Relaxed point defects in MgZnSnO4 (P4322)

Each is one defect in a periodic cell, named by the atoms that it adds and removes. Nearby atoms may have rearranged, and its site needn't be the most stable one. Unless it was free, the lattice is the bulk crystal's, which may come from another functional.

One interstitial Sn atom (Mg16O64Sn17Zn16, charge +3, atomic moments summing to 0.9 μB), loosely relaxed in r2SCAN:
113
Lattice="6.0982 6.0982 -8.6218 6.0982 -6.0982 -8.6218 -6.0982 6.0982 -8.6218" pbc="T T T"
O 6.16 4.574 -23.63
O 7.644 3.23 -21.621
Mg 6.12 4.708 -21.575
O 4.581 3.223 -21.504
O 4.588 6.029 -21.463
Sn 4.642 3.001 -19.484
O 3.205 4.566 -19.478
Mg 4.653 6.166 -19.462
O 3.194 1.55 -19.276
O 6.039 1.575 -19.267
O 9.286 1.574 -19.319
O 6.006 4.574 -19.349
O 3.217 7.661 -19.284
Zn 1.4 4.585 -18.549
O 4.582 0.131 -17.279
O 10.679 0.082 -17.327
Sn 9.185 1.432 -17.251
O 4.498 3.048 -17.333
O 4.516 6.146 -17.311
O 1.504 0.103 -17.16
O 7.663 0.104 -17.162
Sn 3.023 1.408 -17.208
Mg 6.138 1.385 -17.215
O 1.658 6.085 -17.168
Sn 3.024 7.65 -17.232
O 1.494 9.007 -17.161
O 1.65 3.047 -17.131
O 7.606 3.014 -17.109
Sn 5.901 4.638 -16.87
Zn 3.155 4.622 -16.81
O 0.055 1.537 -15.183
O 9.069 1.517 -15.167
O 2.889 1.569 -15.151
O 6.225 1.585 -15.164
O 0.072 7.616 -15.18
O 2.891 7.652 -15.174
O 2.88 -1.536 -15.07
Mg 1.389 0.004 -15.095
Mg 7.532 -0.007 -15.106
Sn 1.39 9.153 -15.073
O 6.193 -1.525 -15.036
O 9.012 -1.539 -15.028
Sn 1.371 3.033 -14.984
O 0.053 4.572 -14.956
Mg 1.383 6.121 -14.994
Sn 7.67 2.982 -14.93
O 2.805 4.562 -14.936
O 6.326 4.574 -14.91
Zn -1.492 1.541 -13.968
Zn 4.594 1.589 -14.02
Zn -1.504 7.61 -14.008
Zn 4.589 7.598 -14.027
O 7.668 -2.887 -13.006
Sn 3.092 -1.398 -13.029
Mg 6.099 -1.383 -12.994
Sn 9.159 -1.398 -12.972
O 1.545 -0.068 -13.008
O 7.655 -0.048 -13.022
O 1.547 6.045 -12.962
O 4.569 -2.905 -12.919
O 4.582 -0.037 -12.916
O 1.543 3.208 -12.939
O 7.693 3.207 -12.906
Mg 0.021 4.718 -12.873
Sn 3.067 4.692 -12.888
Mg 6.125 4.705 -12.858
O -1.514 3.208 -12.819
O 4.579 3.22 -12.835
Sn -3 4.708 -12.849
O 4.587 6.038 -12.832
O -1.505 6.07 -12.786
Zn 1.533 7.646 -11.85
Zn 1.547 1.525 -11.837
Zn 7.631 1.51 -11.812
O 3.294 -1.515 -10.965
O 5.97 -1.515 -10.964
Sn 4.682 -3.074 -10.847
Mg 4.68 0.032 -10.832
Sn 4.698 3.048 -10.759
Sn -1.383 3.075 -10.762
O -2.866 4.57 -10.784
O -0.046 4.587 -10.802
O 3.228 4.559 -10.824
O 6.036 4.568 -10.827
Mg 4.706 6.097 -10.758
O 6.051 -4.542 -10.677
O -0.065 1.53 -10.658
O 3.2 1.533 -10.681
O 6.04 1.515 -10.668
Mg -1.381 6.102 -10.719
Zn 1.772 -1.556 -9.937
Zn -4.579 4.593 -9.687
Zn 1.578 4.584 -9.689
O 4.551 -3.164 -8.74
O 4.548 0.042 -8.715
O -1.522 2.923 -8.674
O 4.571 2.889 -8.688
Mg 6.08 -4.661 -8.618
Sn 3.076 1.429 -8.614
Mg 6.088 1.382 -8.612
Mg 0.028 1.561 -8.615
O 1.468 -0.001 -8.536
O 1.576 2.894 -8.536
Zn 4.582 4.576 -7.566
Zn 4.595 -1.534 -7.525
Zn -1.515 4.606 -7.53
O 0.117 1.511 -6.557
O 2.928 1.542 -6.543
Sn 1.441 3.06 -6.456
O 2.96 -1.545 -6.312
Mg 1.548 0.066 -6.314
O 1.572 -0.06 -4.315
Zn 1.536 1.554 -3.214

O in place of one Mg atom (Mg15O65Sn16Zn16, charge +2), loosely relaxed in r2SCAN:
112
Lattice="6.0982 6.0982 -8.6218 6.0982 -6.0982 -8.6218 -6.0982 6.0982 -8.6218" pbc="T T T"
O 6.205 4.561 -23.576
Zn 4.499 7.648 -22.574
O 7.669 3.181 -21.602
O 4.563 3.199 -21.473
Sn 3.056 4.683 -21.538
Mg 6.115 4.686 -21.51
O 4.568 6.032 -21.466
O 3.22 4.559 -19.476
O 6.042 4.583 -19.474
Sn 4.719 3.067 -19.402
Mg 4.69 6.11 -19.388
O 6.03 1.52 -19.302
O 9.375 1.501 -19.276
O 3.188 1.561 -19.309
O 3.183 7.665 -19.317
Zn 1.49 10.397 -18.518
Zn 1.553 4.623 -18.335
O 4.443 0.097 -17.313
O 4.598 2.933 -17.325
O 4.566 6.181 -17.327
O 1.163 -0.003 -17.192
O 7.754 0.097 -17.176
Mg 6.098 1.399 -17.245
Sn 3.052 1.569 -17.249
Sn 9.145 1.572 -17.24
O 7.599 2.933 -17.164
O 1.621 2.993 -17.174
O 1.532 6.195 -17.159
Sn 3.058 7.519 -17.24
O 1.544 9.01 -17.151
Zn 4.555 4.603 -16.158
O 2.822 1.5 -15.212
O 6.167 1.52 -15.187
O 9.009 1.56 -15.18
O 2.912 7.649 -15.167
O 0.071 7.66 -15.169
Mg 7.543 0.008 -15.096
Sn 1.348 3.071 -15.146
Sn 7.48 3.066 -15.088
Mg 1.405 6.106 -15.092
Sn 1.456 9.134 -15.057
O 2.882 -1.517 -14.999
O 6.185 -1.513 -15.034
O 9.025 -1.539 -15.01
O 0.045 1.498 -14.994
O 2.873 4.546 -15.031
O 0.039 4.592 -15.002
O 6.154 4.581 -15.015
Mg 1.408 0.017 -14.949
Zn 4.555 1.498 -14.031
Zn -1.518 7.613 -13.999
O 7.656 -2.885 -13.026
O 7.648 -0.065 -13.031
O 1.52 3.191 -13.042
O 7.632 3.198 -13.016
Sn 3.028 4.659 -12.972
Mg 6.081 4.686 -12.979
O 1.532 6.027 -13.012
Sn 3.071 -1.44 -12.894
Mg 6.104 -1.4 -12.946
O 1.554 -0.085 -12.95
O 4.566 -0.071 -12.855
O 4.528 3.181 -12.887
Mg -0.006 4.697 -12.921
O 4.545 6.014 -12.916
O 4.578 -2.908 -12.822
O -1.559 3.213 -12.839
O -1.55 6.032 -12.836
Zn 7.615 1.515 -11.867
Zn 1.511 1.547 -11.846
Zn 1.544 7.597 -11.836
O 6.059 -1.506 -10.864
O -2.927 4.559 -10.858
O 3.215 4.583 -10.866
O 5.991 4.563 -10.912
Mg 4.69 6.117 -10.918
O 3.226 -1.552 -10.835
Mg 4.693 0.009 -10.775
Sn 4.642 3.039 -10.812
Sn -1.419 3.056 -10.762
O -0.088 4.585 -10.833
Mg -1.445 6.107 -10.771
Sn 4.749 -3.026 -10.718
O -0.078 1.547 -10.688
O 3.187 1.552 -10.699
O 6.025 1.564 -10.698
Zn 1.543 -1.494 -9.709
Zn 1.543 4.575 -9.712
O 4.481 -3.107 -8.691
O 4.565 0.097 -8.708
O -1.556 2.917 -8.692
O 4.553 2.912 -8.717
O 4.937 6.095 -8.677
O 6.098 -5.305 -8.625
Mg -0.001 1.422 -8.622
Sn 3.039 1.42 -8.625
Mg 6.098 1.42 -8.622
O 1.555 2.917 -8.552
O 1.53 0.083 -8.54
Zn 4.545 -1.474 -7.532
Zn -1.545 4.575 -7.532
Zn 4.608 4.301 -7.35
O 0.078 1.546 -6.556
Mg 1.408 0.011 -6.478
O 2.914 1.568 -6.55
Sn 1.417 3.056 -6.482
O 2.878 -1.54 -6.391
Zn -1.511 1.547 -5.397
O 1.529 -0.065 -4.401
Sn 3.042 -1.416 -4.33
Zn 1.6 1.549 -3.292
O -0.043 1.502 -2.248

O in place of one Mg atom (Mg15O65Sn16Zn16, charge -2), loosely relaxed in r2SCAN:
112
Lattice="6.0982 6.0982 -8.6218 6.0982 -6.0982 -8.6218 -6.0982 6.0982 -8.6218" pbc="T T T"
O 6.163 4.527 -23.587
Zn 4.553 7.619 -22.605
O 7.641 3.183 -21.597
O 4.557 3.187 -21.454
Sn 3.055 4.683 -21.54
Mg 6.108 4.681 -21.53
O 4.566 6.018 -21.438
O 3.206 4.557 -19.47
O 6.036 4.57 -19.453
Sn 4.694 3.05 -19.366
Mg 4.683 6.094 -19.374
O 3.231 1.538 -19.338
O 6.039 1.531 -19.317
O 9.345 1.549 -19.294
O 3.197 7.643 -19.297
Zn 7.64 4.54 -18.268
Zn 1.518 4.574 -18.309
Zn 1.52 10.667 -18.315
O 4.558 0.097 -17.325
Sn 2.958 1.42 -17.254
O 4.57 2.885 -17.316
O 4.563 6.166 -17.302
Mg 6.086 1.413 -17.223
Sn 9.218 1.408 -17.182
Mg 0.005 7.518 -17.227
Sn 3.054 7.521 -17.211
O 1.671 -0.082 -17.106
O 7.612 0.098 -17.129
O 7.588 2.876 -17.143
O 1.741 3.063 -17.111
O 1.535 6.186 -17.144
O 1.545 8.983 -17.139
Zn 4.525 4.533 -16.15
O 2.882 1.531 -15.153
Mg 1.331 0.018 -15.141
Mg 7.496 0.003 -15.073
O 6.152 1.522 -15.137
O 8.973 1.53 -15.109
Sn 1.362 3.023 -15.122
Sn 7.498 3.038 -15.086
Mg 1.43 6.088 -15.065
O 0.087 7.627 -15.148
O 2.921 7.64 -15.134
Sn 1.444 9.142 -15.057
O 2.914 -1.571 -14.968
O 6.155 -1.537 -14.986
O 8.992 -1.541 -14.988
O 0.066 1.53 -14.981
O 0.064 4.592 -14.975
O 2.882 4.553 -14.986
O 6.155 4.555 -15.011
Zn 4.529 1.521 -14.016
Zn -1.504 7.617 -13.994
O 7.672 -2.879 -13.022
O 1.528 -0.087 -12.998
O 7.626 -0.079 -12.99
O 1.526 3.197 -13.001
O 7.639 3.174 -13.001
O 1.531 6.03 -12.985
Sn 3.045 -1.418 -12.909
Mg 6.086 -1.425 -12.9
Sn -3.029 4.627 -12.939
Sn 3.032 4.645 -12.931
Mg 0.015 4.683 -12.91
Mg 6.094 4.693 -12.924
O 4.532 5.965 -12.888
O 4.54 -2.879 -12.775
O 4.561 -0.065 -12.838
O -1.53 3.187 -12.82
O 4.556 3.171 -12.842
O -1.537 6.016 -12.838
Zn 1.511 1.526 -11.879
Zn 7.613 1.522 -11.842
Zn 1.576 7.612 -11.806
O -2.892 4.54 -10.861
O 3.182 4.527 -10.864
O 6.037 4.529 -10.859
O 3.171 -1.486 -10.836
O 6.018 -1.487 -10.841
Mg 4.673 0.026 -10.772
Sn 4.663 3.053 -10.768
O -0.061 4.564 -10.829
Mg -1.403 6.097 -10.754
O -0.073 1.53 -10.673
O 3.181 1.547 -10.689
O 6.022 1.54 -10.68
Sn -1.412 3.052 -10.743
Mg 4.76 6.113 -10.683
Sn 4.656 -2.989 -10.646
O 6.06 -4.317 -10.057
Zn 1.567 4.626 -9.668
O 4.566 0.099 -8.688
O -1.539 2.907 -8.671
O 4.56 2.884 -8.687
O 4.389 5.994 -8.721
O 4.269 -2.996 -8.636
Mg -0.005 1.41 -8.595
Sn 3.047 1.432 -8.615
O 1.534 0.08 -8.521
O 1.539 2.908 -8.532
Zn 4.568 -1.476 -7.491
Zn -1.557 4.625 -7.534
Zn 4.585 4.558 -7.512
Mg 1.413 -0.022 -6.474
O 0.079 1.537 -6.514
O 2.909 1.552 -6.531
Sn 1.418 3.062 -6.463
O 2.89 -1.562 -6.378
Zn -1.502 1.533 -5.283
O 1.585 -0.132 -4.465
Zn 1.799 1.501 -3.419
O -0.011 1.27 -2.864

O in place of one Mg atom (Mg15O65Sn16Zn16, charge -4), loosely relaxed in r2SCAN:
112
Lattice="6.0982 6.0982 -8.6218 6.0982 -6.0982 -8.6218 -6.0982 6.0982 -8.6218" pbc="T T T"
O 6.177 4.559 -23.623
Zn 4.538 7.598 -22.65
O 7.65 3.171 -21.635
O 4.593 3.153 -21.48
Sn 3.073 4.627 -21.534
Mg 6.134 4.664 -21.541
O 4.577 5.99 -21.471
O 3.261 4.518 -19.496
O 6.095 4.518 -19.468
Sn 4.742 3.001 -19.379
Mg 4.711 6.031 -19.389
O 3.245 1.49 -19.345
O 9.338 1.524 -19.316
O 3.189 7.599 -19.308
Zn 7.786 4.406 -18.256
Zn 1.422 4.553 -18.244
O 4.773 2.766 -17.353
Sn 9.112 1.37 -17.255
O 4.555 6.118 -17.323
Mg 6.097 1.289 -17.245
Sn 3.088 1.373 -17.237
Sn 3.056 7.486 -17.215
O 1.558 9 -17.166
O 1.661 -0.012 -17.133
O 7.605 -0.019 -17.136
O 7.425 2.764 -17.134
O 2.384 3.24 -17.111
O 1.513 6.217 -17.126
Zn 4.41 4.408 -16.232
Sn 1.206 3.121 -15.445
O 2.858 1.522 -15.174
O 0.074 7.666 -15.166
Mg 7.517 -0.043 -15.069
Mg 1.362 0.066 -15.123
O 6.142 1.442 -15.115
O 8.949 1.492 -15.146
Sn 7.452 3.003 -15.108
O 2.921 7.658 -15.144
Sn 1.446 9.164 -15.09
O 2.932 -1.579 -14.993
O 0.074 1.551 -14.984
O 6.099 4.518 -15.021
O 2.848 4.627 -14.989
Mg 1.411 6.132 -15.026
O 0.025 4.691 -14.879
Zn 4.479 1.516 -14.048
Zn -1.509 7.579 -13.997
O 1.515 3.193 -13.056
O 7.678 -2.942 -13.028
Mg 6.081 -1.459 -12.955
O 1.563 -0.128 -13.017
O 7.66 -0.116 -13.021
O 7.604 3.154 -13.007
Sn 3.002 4.626 -12.967
O 1.525 6.033 -12.964
Sn 3.096 -1.476 -12.901
O 4.573 -0.066 -12.902
O 4.546 3.171 -12.851
Mg 0.017 4.639 -12.911
Mg 6.063 4.664 -12.948
O 4.584 -2.906 -12.811
O -1.579 3.155 -12.843
O -1.56 5.983 -12.845
O 4.537 5.97 -12.848
Zn 1.509 1.534 -11.98
Zn 7.61 1.48 -11.869
Zn 1.618 7.615 -11.819
O 6.072 -1.41 -10.987
O 3.249 -1.47 -10.877
O -2.915 4.506 -10.867
O 3.168 4.518 -10.875
O 6.019 4.561 -10.866
Mg 4.688 0.033 -10.841
Sn -1.438 3.004 -10.788
Sn 4.654 3.066 -10.773
O -0.084 4.509 -10.848
Mg -1.419 6.055 -10.797
O -0.044 7.541 -10.751
O -0.075 1.498 -10.709
O 3.176 1.56 -10.722
O 6.025 1.567 -10.702
Mg 4.734 6.166 -10.743
Sn 4.889 -2.977 -10.421
Zn 1.541 4.535 -9.713
Zn -4.591 4.604 -9.693
O 3.712 -2.857 -8.756
O 4.581 0.12 -8.741
O -1.53 2.852 -8.704
O 4.539 2.902 -8.699
O -1.507 6.076 -8.729
O 4.44 6.085 -8.732
O 6.097 -2.561 -8.623
Mg 0.001 1.341 -8.622
Sn 3.038 1.391 -8.648
Mg 6.097 1.44 -8.623
O 1.543 0.018 -8.545
O 1.529 2.855 -8.545
Zn 4.677 -1.545 -7.623
Zn 4.588 4.603 -7.55
Zn -1.538 4.531 -7.531
O 2.911 1.498 -6.556
Mg 1.386 -0.067 -6.479
O 0.072 1.496 -6.536
Sn 1.438 2.997 -6.465
O 2.835 -1.58 -6.366
O 0.087 4.506 -6.396
O 2.913 4.504 -6.373
Zn -1.51 1.533 -5.266
O 1.523 -0.11 -4.397
Sn 3.03 -1.472 -4.327
Zn 1.562 1.5 -3.22
O -0.073 1.552 -2.263

O in place of one Mg atom (Mg15O65Sn16Zn16, charge +1, atomic moments summing to 0.9 μB), loosely relaxed in r2SCAN:
112
Lattice="6.0982 6.0982 -8.6218 6.0982 -6.0982 -8.6218 -6.0982 6.0982 -8.6218" pbc="T T T"
O 6.192 4.558 -23.566
Zn 4.509 7.641 -22.552
O 7.665 3.178 -21.597
O 4.563 3.19 -21.467
Sn 3.058 4.675 -21.54
Mg 6.114 4.68 -21.504
O 4.567 6.02 -21.446
O 3.217 4.556 -19.471
O 6.036 4.57 -19.461
Sn 4.7 3.055 -19.397
Mg 4.689 6.107 -19.383
O 6.025 1.516 -19.3
O 9.366 1.504 -19.278
O 3.176 1.555 -19.31
O 3.183 7.663 -19.312
Zn 1.484 10.455 -18.475
Zn 1.549 4.615 -18.329
O 4.44 0.093 -17.312
Sn 3.025 1.546 -17.255
O 4.585 2.917 -17.321
O 4.563 6.181 -17.32
O 1.207 -0.019 -17.169
O 7.756 0.093 -17.176
Mg 6.098 1.39 -17.244
Sn 9.171 1.545 -17.234
O 7.612 2.916 -17.167
O 1.61 2.991 -17.167
O 1.53 6.195 -17.157
Sn 3.053 7.528 -17.234
O 1.539 9.014 -17.147
Zn 4.547 4.588 -16.162
O 2.83 1.503 -15.21
O 6.171 1.515 -15.188
O 9.019 1.556 -15.179
O 0.069 7.659 -15.167
O 2.909 7.651 -15.16
Mg 7.554 0.01 -15.099
Sn 1.335 3.061 -15.132
Sn 7.494 3.056 -15.091
Mg 1.402 6.107 -15.087
Sn 1.449 9.141 -15.053
O 2.878 -1.514 -15.002
O 6.189 -1.506 -15.043
O 9.032 -1.534 -15.015
Mg 1.382 0.026 -14.957
O 2.866 4.544 -15.03
O 0.036 4.598 -14.995
O 6.159 4.57 -15.028
O 0.064 1.513 -14.921
Zn 4.549 1.503 -14.043
Zn -1.522 7.615 -13.999
O 7.657 -2.877 -13.04
Mg 6.106 -1.394 -12.953
O 7.653 -0.064 -13.033
O 1.522 3.208 -13.023
O 7.633 3.19 -13.021
Sn 3.028 4.662 -12.967
Mg 6.082 4.68 -12.984
O 1.53 6.034 -13.008
Sn 3.07 -1.437 -12.9
O 1.551 -0.093 -12.944
O 4.568 -0.065 -12.859
O 4.531 3.178 -12.891
Mg -0.008 4.704 -12.914
O 4.548 6.005 -12.922
O 4.576 -2.89 -12.844
O -1.559 3.221 -12.827
O -1.555 6.034 -12.834
Zn 1.51 1.548 -11.862
Zn 7.62 1.517 -11.867
Zn 1.55 7.601 -11.824
O 6.062 -1.5 -10.871
O -2.934 4.565 -10.851
O 3.22 4.584 -10.865
O 6.004 4.559 -10.923
Mg 4.717 6.125 -10.909
O 3.231 -1.553 -10.836
Mg 4.696 0.009 -10.78
Sn 4.65 3.044 -10.813
Sn -1.426 3.064 -10.759
O -0.091 4.593 -10.823
Mg -1.456 6.109 -10.768
Sn 4.763 -3.037 -10.736
O -0.08 1.552 -10.69
O 3.189 1.553 -10.706
O 6.028 1.561 -10.699
Zn 1.55 -1.511 -9.704
Zn 1.547 4.582 -9.718
O 4.488 -3.106 -8.701
O 4.567 0.097 -8.711
O -1.553 2.92 -8.688
O 4.559 2.915 -8.72
O 4.893 6.079 -8.697
O 6.098 -5.311 -8.622
Mg 0 1.422 -8.622
Sn 3.044 1.43 -8.631
Mg 6.098 1.424 -8.622
O 1.552 2.921 -8.557
O 1.535 0.083 -8.546
Zn 4.549 -1.483 -7.538
Zn -1.547 4.582 -7.527
Zn 4.614 4.355 -7.391
O 0.08 1.552 -6.555
O 2.915 1.565 -6.554
Mg 1.409 0.009 -6.483
Sn 1.427 3.063 -6.486
O 2.882 -1.543 -6.396
Zn -1.51 1.548 -5.382
O 1.531 -0.078 -4.42
Sn 3.039 -1.422 -4.326
Zn 1.589 1.543 -3.315
O -0.064 1.514 -2.322

O in place of one Mg atom (Mg15O65Sn16Zn16, charge -1, atomic moments summing to 0.9 μB), loosely relaxed in r2SCAN:
112
Lattice="6.0982 6.0982 -8.6218 6.0982 -6.0982 -8.6218 -6.0982 6.0982 -8.6218" pbc="T T T"
O 6.162 4.533 -23.594
Zn 4.56 7.624 -22.601
O 7.646 3.191 -21.606
O 4.554 3.182 -21.454
Sn 3.066 4.683 -21.547
Mg 6.107 4.688 -21.536
O 4.566 6.021 -21.442
O 3.209 4.551 -19.475
O 6.035 4.572 -19.46
Sn 4.703 3.053 -19.367
Mg 4.686 6.098 -19.379
O 3.239 1.539 -19.326
O 6.046 1.53 -19.315
O 9.356 1.545 -19.292
O 3.199 7.641 -19.304
Zn 7.616 4.546 -18.27
Zn 1.549 4.586 -18.31
Zn 1.513 10.665 -18.317
O 4.577 0.09 -17.322
O 4.568 2.881 -17.313
O 4.562 6.161 -17.305
Sn 2.984 1.403 -17.239
Mg 6.097 1.409 -17.225
Sn 9.213 1.416 -17.165
O 1.535 6.183 -17.153
Mg 0.006 7.521 -17.231
Sn 3.055 7.52 -17.224
O 1.684 -0.085 -17.106
O 7.638 0.087 -17.133
O 7.598 2.872 -17.142
O 1.718 3.033 -17.141
O 1.546 8.982 -17.146
Zn 4.532 4.535 -16.152
O 2.883 1.544 -15.154
O 0.089 7.631 -15.156
Mg 1.324 0.024 -15.145
Mg 7.495 -0.002 -15.064
O 6.154 1.518 -15.138
O 8.971 1.531 -15.106
Sn 1.35 3.023 -15.131
Sn 7.492 3.041 -15.081
Mg 1.429 6.092 -15.075
O 2.917 7.642 -15.143
Sn 1.438 9.149 -15.068
O 2.923 -1.576 -14.973
O 6.158 -1.543 -14.979
O 9.001 -1.545 -14.995
O 0.059 1.533 -14.998
O 0.065 4.597 -14.983
O 2.882 4.553 -14.996
O 6.151 4.56 -14.999
Zn 4.535 1.518 -14.015
Zn -1.494 7.62 -14.007
O 7.669 -2.902 -13.013
O 1.528 -0.077 -13.009
O 7.623 -0.097 -12.981
O 1.533 3.206 -13.012
O 7.632 3.181 -12.999
O 1.538 6.033 -12.992
Sn 3.04 -1.404 -12.924
Mg 6.087 -1.442 -12.897
Sn -3.036 4.633 -12.933
Mg 0.01 4.685 -12.917
Sn 3.034 4.65 -12.943
Mg 6.089 4.686 -12.923
O 4.538 -2.898 -12.75
O 4.572 -0.073 -12.832
O -1.538 3.193 -12.826
O 4.553 3.182 -12.849
O -1.547 6.024 -12.842
O 4.544 6.005 -12.842
Zn 1.508 1.533 -11.886
Zn 7.627 1.518 -11.849
Zn 1.552 7.624 -11.832
O -2.899 4.54 -10.861
O 3.17 4.522 -10.864
O 6.014 4.551 -10.858
O 6.01 -1.556 -10.819
O 3.149 -1.471 -10.844
Mg 4.678 0.024 -10.77
Sn -1.415 3.05 -10.75
Sn 4.669 3.039 -10.776
O -0.069 4.566 -10.841
Mg -1.402 6.094 -10.755
O -0.07 1.533 -10.677
O 3.185 1.547 -10.694
O 6.029 1.532 -10.688
Mg 4.622 6.036 -10.727
Sn 4.577 -2.965 -10.633
O 6.116 -4.377 -9.924
Zn 1.53 4.603 -9.676
O 4.566 0.098 -8.693
O -1.54 2.904 -8.677
O 4.554 2.895 -8.697
O 4.454 6.056 -8.741
O 4.279 -2.998 -8.638
Mg -0.007 1.408 -8.6
Sn 3.045 1.429 -8.618
O 1.531 0.077 -8.521
O 1.539 2.904 -8.536
Zn 4.561 -1.465 -7.482
Zn -1.551 4.611 -7.535
Zn 4.602 4.574 -7.535
Mg 1.408 -0.017 -6.472
O 0.075 1.538 -6.514
O 2.906 1.553 -6.533
Sn 1.42 3.059 -6.472
O 2.881 -1.554 -6.37
Zn -1.522 1.545 -5.324
O 1.562 -0.116 -4.44
Zn 1.871 1.498 -3.45
O 0.048 1.337 -2.65

O in place of one Mg atom (Mg15O65Sn16Zn16, charge -3, atomic moments summing to 0.9 μB), loosely relaxed in r2SCAN:
112
Lattice="6.0982 6.0982 -8.6218 6.0982 -6.0982 -8.6218 -6.0982 6.0982 -8.6218" pbc="T T T"
O 6.166 4.539 -23.614
Zn 4.532 7.609 -22.631
O 7.638 3.167 -21.627
O 4.57 3.165 -21.468
Sn 3.055 4.642 -21.545
Mg 6.113 4.665 -21.543
O 4.561 5.999 -21.466
O 3.223 4.531 -19.494
O 6.054 4.535 -19.47
Sn 4.704 3.016 -19.372
Mg 4.691 6.055 -19.394
O 3.236 1.496 -19.336
O 9.337 1.523 -19.314
O 3.185 7.608 -19.312
Zn 7.702 4.467 -18.295
Zn 1.434 4.575 -18.302
Zn 1.508 10.677 -18.316
O 4.693 2.812 -17.329
O 4.558 6.132 -17.324
Mg 6.098 1.344 -17.244
Sn 3.052 1.355 -17.243
Sn 9.144 1.355 -17.247
O 7.502 2.812 -17.159
Sn 3.052 7.491 -17.224
O 1.55 8.983 -17.16
O 1.651 -0.044 -17.124
O 7.603 0.009 -17.148
O 2.189 3.178 -17.144
O 1.517 6.192 -17.138
Zn 4.494 4.468 -16.194
Sn 1.282 3.074 -15.299
O 2.86 1.523 -15.175
O 8.96 1.497 -15.153
O 0.077 7.642 -15.162
Mg 1.346 0.037 -15.126
Mg 7.505 -0.031 -15.08
O 6.154 1.48 -15.138
Sn 7.491 3.018 -15.116
O 2.919 7.641 -15.149
Sn 1.44 9.149 -15.083
O 2.92 -1.583 -14.987
O 9.005 -1.579 -15.004
O 0.076 1.534 -14.958
O 6.141 4.535 -15.018
O 2.879 4.59 -15.001
Mg 1.424 6.111 -15.042
O 0.051 4.652 -14.897
Zn 4.5 1.514 -14.051
Zn -1.51 7.596 -13.995
O 1.53 3.19 -13.053
O 7.663 -2.927 -13.03
Mg 6.073 -1.442 -12.959
O 1.546 -0.126 -13.009
O 7.641 -0.101 -13.023
O 7.626 3.165 -13.02
Sn 3.028 4.629 -12.962
O 1.543 6.028 -12.974
Sn 3.071 -1.47 -12.904
O 4.555 -0.071 -12.893
O 4.558 3.167 -12.862
Mg 0.025 4.656 -12.908
Mg 6.084 4.665 -12.945
O 4.553 5.973 -12.858
O 4.568 -2.908 -12.814
O -1.565 3.171 -12.836
O -1.542 5.997 -12.843
Zn 1.505 1.527 -11.954
Zn 7.608 1.498 -11.872
Zn 1.599 7.612 -11.815
O 6.048 -1.446 -10.97
O 3.219 -1.507 -10.866
O -2.907 4.519 -10.863
O -0.078 4.521 -10.85
O 3.178 4.515 -10.879
O 6.03 4.539 -10.874
Mg 4.675 0.013 -10.825
Sn -1.437 3.016 -10.774
Sn 4.659 3.052 -10.784
Mg -1.407 6.068 -10.787
O -0.077 1.508 -10.706
O 3.179 1.543 -10.718
O 6.021 1.544 -10.704
Mg 4.752 6.135 -10.74
O -0.055 7.578 -10.729
Sn 4.817 -3.024 -10.569
Zn 1.545 4.547 -9.713
O 3.908 -2.92 -8.724
O 4.58 0.094 -8.729
O -1.536 2.865 -8.695
O 4.548 2.884 -8.706
O -1.506 6.108 -8.718
O 4.447 6.054 -8.742
O 6.098 -2.702 -8.623
Mg 0 1.361 -8.622
Sn 3.045 1.392 -8.642
Mg 6.098 1.422 -8.622
O 1.539 0.033 -8.543
O 1.536 2.865 -8.549
Zn 4.665 -1.524 -7.565
Zn 4.591 4.579 -7.551
Zn -1.545 4.547 -7.531
O 2.913 1.51 -6.554
Mg 1.407 -0.044 -6.472
O 0.077 1.507 -6.539
Sn 1.436 3.015 -6.47
O 2.876 -1.567 -6.373
O 0.077 4.52 -6.394
Zn -1.506 1.527 -5.29
O 1.537 -0.099 -4.401
Sn 3.043 -1.455 -4.321
Zn 1.565 1.511 -3.236
O -0.076 1.534 -2.286
